Relaxed structures: R-3m RbNdO2(10-14) on I-42d CuInS2(110)

3 cells of RbNdO2(10-14) on 2 of CuInS2(110), with [20-2-1] along [1-10]; the film is strained by +1.8% and +0.3% in the plane and −0.6% along its normal. The learned potential PET-MAD placed the film on the substrate, for up to three pairs of terminations. DFT then relaxed up to 6 Å on each side of the interface, with the rest of the substrate held and the rest of the film rigid, and the same atoms of each slab alone.

The interface (24 Cu, 24 In, 21 Nd, 42 O, 21 Rb and 48 S atoms), relaxed in r2SCAN+rVV10:
180
Lattice="4.4591 6.3681 0 -9.0945 6.3681 0 0 0 56" pbc="T T F"
S 1.046 3.769 7.549
S -1.272 10.137 7.549
S -1.075 0.843 7.673
S -3.393 7.211 7.673
Cu -0.854 2.984 8.349
In -5.427 5.997 8.282
In 1.35 5.997 8.282
Cu -3.172 9.352 8.349
Cu -4.719 3.312 9.531
Cu 2.058 3.312 9.531
S -2.435 3.916 9.618
S -4.753 10.284 9.618
In -9.027 6.399 9.698
In -2.251 6.399 9.698
S -6.765 7.344 9.838
S 0.012 7.344 9.838
S -5.639 4.064 11.524
S 1.138 4.064 11.524
In -1.183 3.179 11.633
Cu -5.688 6.367 11.633
Cu 1.089 6.367 11.633
In -3.501 9.547 11.633
S -3.504 7.072 11.758
S 3.273 7.072 11.758
S -6.908 7.072 13.47
S -0.131 7.072 13.47
Cu 0 0 13.583
In -4.547 3.184 13.583
In 2.229 3.184 13.583
Cu -2.318 6.368 13.583
S -2.231 4.072 13.696
S -4.549 10.441 13.696
S -1.072 0.888 15.413
S -3.39 7.256 15.413
Cu -1.159 3.184 15.526
In -5.706 6.368 15.526
In 1.071 6.368 15.526
Cu -3.477 9.552 15.526
S 1.028 3.888 15.639
S -1.29 10.256 15.639
S -2.36 3.888 17.357
S -4.678 10.256 17.357
In 0 0 17.47
Cu -4.547 3.184 17.47
Cu 2.23 3.184 17.47
In -2.318 6.368 17.47
S -6.778 7.256 17.583
S -0.001 7.257 17.583
S -5.619 4.072 19.3
S 1.157 4.073 19.3
In -1.159 3.184 19.413
Cu -5.706 6.368 19.413
Cu 1.071 6.368 19.413
In -3.477 9.552 19.413
S -3.519 7.072 19.526
S 3.257 7.072 19.526
S -6.908 7.072 21.244
S -0.131 7.072 21.244
Cu 0 0 21.357
In -4.547 3.184 21.357
In 2.23 3.184 21.357
Cu -2.318 6.368 21.357
S -2.231 4.072 21.47
S -4.549 10.441 21.47
S -1.072 0.888 23.188
S -3.39 7.256 23.188
Cu -1.159 3.184 23.3
In -5.706 6.368 23.3
In 1.071 6.368 23.3
Cu -3.477 9.552 23.3
S 1.028 3.888 23.413
S -1.29 10.256 23.413
S -2.373 3.873 25.122
S -4.652 10.254 25.133
In -2.334 6.345 25.247
In 4.448 6.364 25.231
Cu -4.582 3.24 25.321
S -0.039 7.296 25.319
Cu -6.848 9.559 25.274
S -6.785 7.247 25.373
S 1.09 4.148 27.021
In -3.269 9.614 27.118
In -1.197 3.17 27.202
S -5.478 4.159 27.247
Cu 0.978 6.458 27.186
S -3.593 7.15 27.261
S 3.204 7.058 27.267
Cu -5.837 6.467 27.368
In -6.538 9.077 28.336
Cu -1.989 6.34 28.549
Cu -4.353 12.508 28.578
S -0.017 7.117 29.081
S -4.581 10.346 29.117
S -2.16 4.189 29.193
In -4.457 3.16 29.418
S -6.928 6.943 29.366
O -4.749 3.607 31.393
Rb -3.178 8.958 31.822
Rb 2.899 4.768 31.934
Rb -0.051 6.774 32.147
O -1.645 1.418 32.208
Nd -2.179 3.665 32.218
Nd -5.41 5.897 32.201
Nd 0.687 1.473 32.279
O -7.711 5.623 32.267
O 0.102 3.896 32.454
O -2.967 5.989 32.465
O -5.946 8.156 32.455
O -2.246 3.782 34.529
O -5.267 5.896 34.504
O 0.816 1.682 34.568
Nd 0.208 4.027 34.819
Nd -2.851 6.146 34.778
Rb 2.424 7.183 34.848
Nd -5.851 8.302 34.792
Rb -0.678 9.292 34.752
Rb -3.662 11.43 34.85
O 2.585 4.231 35.049
O -0.439 6.355 35.046
O -3.453 8.475 35.044
O 0.277 4.103 37.217
O -2.755 6.226 37.217
O -5.786 8.348 37.217
Rb 0.427 1.165 37.448
Rb -2.604 3.288 37.448
Nd 2.661 4.346 37.448
Rb -5.636 5.411 37.448
Nd -0.37 6.468 37.448
Nd -3.402 8.591 37.448
O 2.015 6.715 37.677
O -1.016 8.838 37.677
O -4.048 10.961 37.677
O 2.772 4.441 39.848
O -0.26 6.564 39.848
O -3.291 8.686 39.848
Rb -0.109 3.626 40.079
Rb -3.14 5.748 40.079
Nd 2.125 6.806 40.079
Rb -6.172 7.871 40.079
Nd -0.906 8.929 40.079
Nd -3.938 11.051 40.079
O 0.052 0.685 40.309
O -2.98 2.807 40.309
O -6.012 4.93 40.309
O 2.236 6.901 42.479
O -0.796 9.024 42.479
O -3.827 11.147 42.479
Nd 0.161 0.776 42.71
Nd -2.87 2.898 42.71
Rb 2.387 3.963 42.71
Nd -5.902 5.021 42.71
Rb -0.645 6.086 42.71
Rb -3.676 8.209 42.71
O -0.485 3.145 42.94
O -3.516 5.268 42.94
O -6.548 7.391 42.94
O 0.249 0.921 45.18
O -2.783 3.044 45.18
O -5.814 5.166 45.18
Nd -0.38 3.255 45.445
Nd -3.411 5.378 45.445
Rb 1.896 6.508 45.391
Nd -6.443 7.5 45.445
Rb -1.136 8.631 45.391
Rb -4.168 10.753 45.391
O 2.073 3.53 45.666
O -0.958 5.653 45.666
O -3.99 7.776 45.666
O -0.245 3.446 47.817
O -3.277 5.569 47.817
O -6.308 7.691 47.817
Nd 2.224 3.752 47.999
Nd -0.807 5.874 47.999
Nd -3.839 7.997 47.999
O 1.546 6.006 48.122
O -1.486 8.128 48.122
O -4.517 10.251 48.122
Rb -0.042 0.513 48.33
Rb -3.074 2.636 48.33
Rb -6.105 4.758 48.33

The strained slab of R-3m RbNdO2(10-14) alone (21 Nd, 42 O and 21 Rb atoms), relaxed in r2SCAN+rVV10:
84
Lattice="4.4591 6.3681 0 -9.0945 6.3681 0 0 0 30.24" pbc="T T F"
Rb 2.965 4.747 6.99
Rb -0.065 6.873 6.994
Rb -3.098 8.993 6.99
O -1.63 1.409 7.183
O -4.661 3.532 7.183
O -7.693 5.654 7.183
Nd 0.711 1.527 7.362
Nd -2.32 3.65 7.361
Nd -5.352 5.773 7.361
O 0.135 3.928 7.475
O -2.896 6.052 7.475
O -5.928 8.174 7.475
O 0.844 1.717 9.616
O -2.187 3.84 9.616
O -5.219 5.962 9.616
Nd 0.256 4.104 9.826
Nd -2.775 6.226 9.826
Nd -5.807 8.349 9.826
Rb 2.434 7.219 9.873
Rb -0.598 9.343 9.874
Rb -3.629 11.464 9.873
O 2.643 4.286 10.07
O -0.388 6.409 10.07
O -3.42 8.531 10.07
O 0.334 4.173 12.257
O -2.698 6.296 12.257
O -5.729 8.418 12.257
Rb 0.485 1.235 12.488
Rb -2.547 3.358 12.488
Nd 2.719 4.415 12.488
Rb -5.578 5.481 12.488
Nd -0.313 6.538 12.488
Nd -3.345 8.661 12.488
O 2.072 6.785 12.717
O -0.959 8.908 12.717
O -3.991 11.03 12.717
O 2.829 4.511 14.888
O -0.202 6.633 14.888
O -3.234 8.756 14.888
Rb -0.051 3.696 15.119
Rb -3.083 5.818 15.119
Nd 2.182 6.876 15.119
Rb -6.114 7.941 15.119
Nd -0.849 8.999 15.119
Nd -3.881 11.121 15.119
O 0.109 0.755 15.348
O -2.923 2.877 15.348
O -5.954 5 15.348
O 2.293 6.971 17.519
O -0.738 9.094 17.519
O -3.77 11.216 17.519
Nd 0.219 0.845 17.75
Nd -2.813 2.968 17.75
Rb 2.444 4.033 17.75
Nd -5.844 5.091 17.75
Rb -0.587 6.156 17.75
Rb -3.619 8.279 17.75
O -0.427 3.215 17.98
O -3.459 5.338 17.98
O -6.49 7.46 17.98
O 0.306 0.991 20.22
O -2.726 3.114 20.22
O -5.757 5.236 20.22
Rb 1.953 6.578 20.43
Rb -1.079 8.7 20.43
Rb -4.11 10.823 20.43
Nd -0.322 3.325 20.485
Nd -3.354 5.447 20.485
Nd -6.385 7.57 20.485
O 2.131 3.6 20.706
O -0.901 5.723 20.706
O -3.932 7.846 20.706
O -0.188 3.516 22.857
O -3.219 5.638 22.857
O -6.251 7.761 22.857
Nd 2.282 3.822 23.039
Nd -0.75 5.944 23.039
Nd -3.781 8.067 23.039
O 1.603 6.076 23.161
O -1.428 8.198 23.161
O -4.46 10.321 23.161
Rb 0.015 0.583 23.369
Rb -3.017 2.706 23.369
Rb -6.048 4.828 23.369
